Relaxed structures: R-3m PtCoO2(0001) on P63/mcm Zr5Al3C(0001)

9 cells of PtCoO2(0001) on 1 of Zr5Al3C(0001), with [11-20] along [11-20]; the film is strained by −1.8% and −1.8% in the plane and +0.8% along its normal. The learned potential PET-MAD placed the film on the substrate, for up to three pairs of terminations. DFT then relaxed up to 6 Å on each side of the interface, with the rest of the substrate held and the rest of the film rigid, and the same atoms of each slab alone.

The interface (15 Al, 5 C, 18 Co, 36 O, 18 Pt and 25 Zr atoms), relaxed in r2SCAN+rVV10:
117
Lattice="8.2969 0 0 -4.1485 7.1853 0 0 0 38.4" pbc="T T F"
Zr 4.165 2.409 7.003
Zr -0.017 4.783 7.003
C -4.147 7.183 8.029
Al 3.339 0.003 8.364
Zr 6.237 0.003 8.444
Zr 1.031 1.785 8.448
Al -1.668 2.89 8.398
Al 2.476 4.295 8.365
Zr -3.115 5.398 8.447
C -4.147 7.182 9.566
Zr 4.141 2.394 9.728
Zr 0.005 4.798 9.727
Zr 1.872 0.001 11.141
Zr -0.933 1.618 11.143
Zr 3.216 5.566 11.142
Al 4.955 0.002 11.159
Al 1.67 2.898 11.159
Al -2.474 4.287 11.157
C 0 0 12.528
Zr 4.149 2.395 12.528
Zr 0 4.79 12.528
Al 3.324 0 13.932
Zr 6.44 0 13.932
Zr 0.928 1.608 13.932
Al -1.662 2.879 13.932
Al 2.486 4.306 13.932
Zr -3.22 5.577 13.932
C 0.005 0.001 15.331
Zr 4.141 2.4 15.379
Zr 0.009 4.77 15.386
Zr 1.887 0.013 16.684
Zr 7.347 1.621 16.677
Zr 3.215 5.538 16.676
Al 1.706 2.947 16.813
Al -2.443 4.231 16.808
Al 0.745 7.181 16.784
C 4.142 7.177 18.105
Zr 4.141 2.385 18.614
Zr 0.005 4.79 18.603
Zr 0.921 1.676 19.281
Zr -3.158 5.541 19.286
Zr 2.221 7.143 19.278
Al 3.191 0 19.475
Al 6.691 2.766 19.469
Al 2.564 4.408 19.486
Pt 0.02 3.263 21.341
Pt -1.347 5.53 21.337
Pt 1.301 5.581 21.334
Pt 4.284 0.857 21.372
Pt 2.712 3.015 21.382
Pt 5.395 3.29 21.372
Pt 1.438 0.561 21.491
Pt 7.038 0.986 21.483
Pt 3.904 5.586 21.498
O 1.37 0.777 23.63
O 4.158 0.787 23.579
O 6.914 0.787 23.628
O 0.002 3.184 23.57
O 2.749 3.163 23.582
O 5.514 3.192 23.581
O -1.391 5.567 23.57
O 1.371 5.581 23.568
O 4.138 5.578 23.631
Co 1.374 2.382 24.573
Co 4.141 2.38 24.563
Co 6.907 2.39 24.566
Co -0.007 4.777 24.554
Co 2.75 4.771 24.567
Co 5.526 4.776 24.572
Co -1.383 7.167 24.566
Co 1.376 7.17 24.569
Co 4.141 7.171 24.601
O -0.012 1.593 25.569
O 2.761 1.578 25.562
O 5.527 1.586 25.562
O -1.385 3.983 25.557
O 1.37 3.978 25.558
O 4.137 3.977 25.562
O -2.76 6.37 25.569
O -0.003 6.368 25.557
O 2.75 6.362 25.569
Pt -0.003 1.583 27.57
Pt 2.763 1.583 27.57
Pt 5.529 1.583 27.57
Pt -1.386 3.978 27.57
Pt 1.38 3.978 27.57
Pt 4.146 3.978 27.57
Pt -2.768 6.373 27.57
Pt -0.003 6.373 27.57
Pt 2.763 6.373 27.57
O 0.002 1.587 29.538
O 2.767 1.587 29.538
O 5.533 1.587 29.538
O -1.381 3.982 29.538
O 1.385 3.982 29.538
O 4.15 3.982 29.538
O -2.764 6.377 29.538
O 0.002 6.377 29.538
O 2.767 6.377 29.538
Co 1.384 0.788 30.561
Co 4.149 0.788 30.561
Co 6.915 0.788 30.561
Co 0.001 3.183 30.561
Co 2.767 3.183 30.561
Co 5.532 3.183 30.561
Co -1.382 5.579 30.561
Co 1.384 5.579 30.561
Co 4.149 5.579 30.561
O 1.384 2.386 31.452
O 4.15 2.386 31.452
O 6.916 2.386 31.452
O 0.001 4.781 31.452
O 2.767 4.781 31.452
O 5.533 4.781 31.452
O -1.381 7.176 31.452
O 1.384 7.176 31.452
O 4.15 7.176 31.452

The strained slab of R-3m PtCoO2(0001) alone (18 Co, 36 O and 18 Pt atoms), relaxed in r2SCAN+rVV10:
72
Lattice="8.2969 0 0 -4.1485 7.1853 0 0 0 23.04" pbc="T T F"
Pt 1.364 0.782 6.539
Pt 4.13 0.782 6.539
Pt 6.896 0.782 6.539
Pt -0.019 3.177 6.539
Pt 2.747 3.177 6.539
Pt 5.513 3.177 6.539
Pt -1.401 5.572 6.539
Pt 1.364 5.572 6.539
Pt 4.13 5.572 6.539
O 1.381 0.77 8.632
O 4.147 0.77 8.632
O 6.912 0.77 8.632
O -0.002 3.165 8.632
O 2.764 3.165 8.632
O 5.53 3.165 8.632
O -1.385 5.561 8.632
O 1.381 5.56 8.632
O 4.146 5.56 8.632
Co 1.382 2.366 9.612
Co 4.147 2.366 9.613
Co 6.913 2.366 9.613
Co -0.001 4.762 9.613
Co 2.764 4.762 9.613
Co 5.53 4.762 9.612
Co -1.384 7.157 9.613
Co 1.382 7.157 9.612
Co 4.147 7.157 9.613
O -0.002 1.569 10.61
O 2.763 1.569 10.61
O 5.529 1.569 10.61
O -1.385 3.964 10.61
O 1.381 3.964 10.61
O 4.146 3.964 10.61
O -2.768 6.359 10.61
O -0.002 6.359 10.61
O 2.764 6.359 10.61
Pt -0.001 1.57 12.622
Pt 2.765 1.57 12.622
Pt 5.53 1.57 12.622
Pt -1.384 3.965 12.622
Pt 1.382 3.965 12.622
Pt 4.148 3.965 12.622
Pt -2.766 6.36 12.622
Pt -0.001 6.36 12.622
Pt 2.765 6.36 12.622
O 0.004 1.573 14.59
O 2.769 1.573 14.59
O 5.535 1.573 14.59
O -1.379 3.969 14.59
O 1.387 3.969 14.59
O 4.152 3.969 14.59
O -2.762 6.364 14.59
O 0.004 6.364 14.59
O 2.769 6.364 14.59
Co 1.386 0.775 15.612
Co 4.151 0.775 15.612
Co 6.917 0.775 15.612
Co 0.003 3.17 15.612
Co 2.769 3.17 15.612
Co 5.534 3.17 15.612
Co -1.38 5.565 15.612
Co 1.386 5.565 15.612
Co 4.151 5.565 15.612
O 1.386 2.372 16.504
O 4.152 2.372 16.504
O 6.918 2.372 16.504
O 0.003 4.768 16.504
O 2.769 4.768 16.504
O 5.535 4.768 16.504
O -1.379 7.163 16.504
O 1.386 7.163 16.504
O 4.152 7.163 16.504

The interface (15 Al, 5 C, 18 Co, 36 O, 18 Pt and 25 Zr atoms), relaxed in r2SCAN+rVV10:
117
Lattice="8.2969 0 0 -4.1485 7.1853 0 0 0 38.4" pbc="T T F"
Al -1.653 2.865 6.981
Al 2.497 4.323 6.985
Al -0.843 7.184 6.968
Zr 6.385 0.004 7.102
Zr 0.958 1.658 7.102
Zr -3.192 5.537 7.103
Zr 4.149 2.39 8.136
Zr 0.002 4.794 8.14
C 0 0.001 8.245
Al 4.908 0.002 9.642
Al 1.698 2.941 9.636
Al -2.452 4.246 9.635
Zr 1.857 0.001 9.769
Zr -0.925 1.609 9.773
Zr 3.224 5.58 9.773
C 0.003 0.001 11.131
Zr 4.15 2.397 11.144
Zr -0.001 4.788 11.142
Al 3.324 0 12.553
Zr 6.44 0 12.553
Zr 0.928 1.608 12.553
Al -1.662 2.879 12.553
Al 2.486 4.306 12.553
Zr -3.22 5.577 12.553
C 0 0 13.957
Zr 4.149 2.395 13.957
Zr 0 4.79 13.957
Zr -0.925 1.602 15.316
Al 1.602 2.867 15.263
Zr 3.225 5.57 15.345
Zr -2.277 7.168 15.367
Al 0.762 7.182 15.386
Al -2.437 4.274 15.48
Zr 3.865 2.603 16.84
C -4.042 7.135 16.795
Zr 0.165 4.682 16.976
Al 3.358 0.013 17.843
Al 6.443 2.854 17.846
Zr 6.494 0.011 17.922
Zr 0.959 1.595 18.26
Zr 4.983 5.571 18.411
Al 2.301 4.226 18.814
Pt 0.704 6.15 19.596
C 3.732 7.018 19.724
Zr 4.166 2.09 19.918
Zr -0.583 3.882 20.11
Pt -1.681 7.067 20.159
Pt 6.807 1.367 20.386
Pt 1.481 2.219 21.026
Pt 3.246 4.267 21.042
Pt 5.719 3.965 21.546
Pt 4.428 6.611 21.457
Pt 4.742 0.427 21.822
Pt 0.907 4.879 21.848
O -3.48 6.453 23.536
O 4.836 1.594 23.582
O -0.698 1.652 23.6
O 2.06 1.671 23.567
O -2.061 4.024 23.566
O 3.448 4.051 23.575
O 2.068 6.429 23.631
O -0.661 6.451 23.598
O 0.698 4.059 23.671
Co 0.686 0.863 24.544
Co 4.833 3.241 24.55
Co -2.071 5.648 24.538
Co 6.238 0.848 24.584
Co 3.436 0.855 24.576
Co -0.703 3.222 24.576
Co 2.089 3.237 24.574
Co 3.457 5.635 24.569
Co 0.691 5.655 24.642
O 4.852 4.833 25.549
O 2.062 0.045 25.554
O 7.617 0.05 25.568
O 4.831 0.07 25.584
O 0.692 2.441 25.567
O 3.463 2.45 25.56
O 6.213 2.448 25.563
O -0.716 4.845 25.572
O 2.09 4.839 25.585
Pt 2.075 0.049 27.572
Pt 4.841 0.049 27.572
Pt 7.606 0.049 27.572
Pt 0.692 2.444 27.572
Pt 3.458 2.444 27.572
Pt 6.223 2.444 27.572
Pt -0.691 4.839 27.572
Pt 2.075 4.839 27.572
Pt 4.841 4.839 27.572
O 2.079 0.053 29.539
O 4.845 0.053 29.539
O 7.611 0.053 29.539
O 0.697 2.448 29.539
O 3.462 2.448 29.539
O 6.228 2.448 29.539
O -0.686 4.843 29.539
O 2.079 4.843 29.539
O 4.845 4.843 29.539
Co -0.687 1.65 30.562
Co 2.079 1.65 30.562
Co 4.844 1.65 30.562
Co -2.07 4.045 30.562
Co 0.696 4.045 30.562
Co 3.462 4.045 30.562
Co -3.453 6.44 30.562
Co -0.687 6.44 30.562
Co 2.079 6.44 30.562
O 0.696 0.852 31.454
O 3.462 0.852 31.454
O 6.228 0.852 31.454
O -0.687 3.247 31.454
O 2.079 3.247 31.454
O 4.845 3.247 31.454
O -2.069 5.642 31.454
O 0.696 5.642 31.454
O 3.462 5.642 31.454
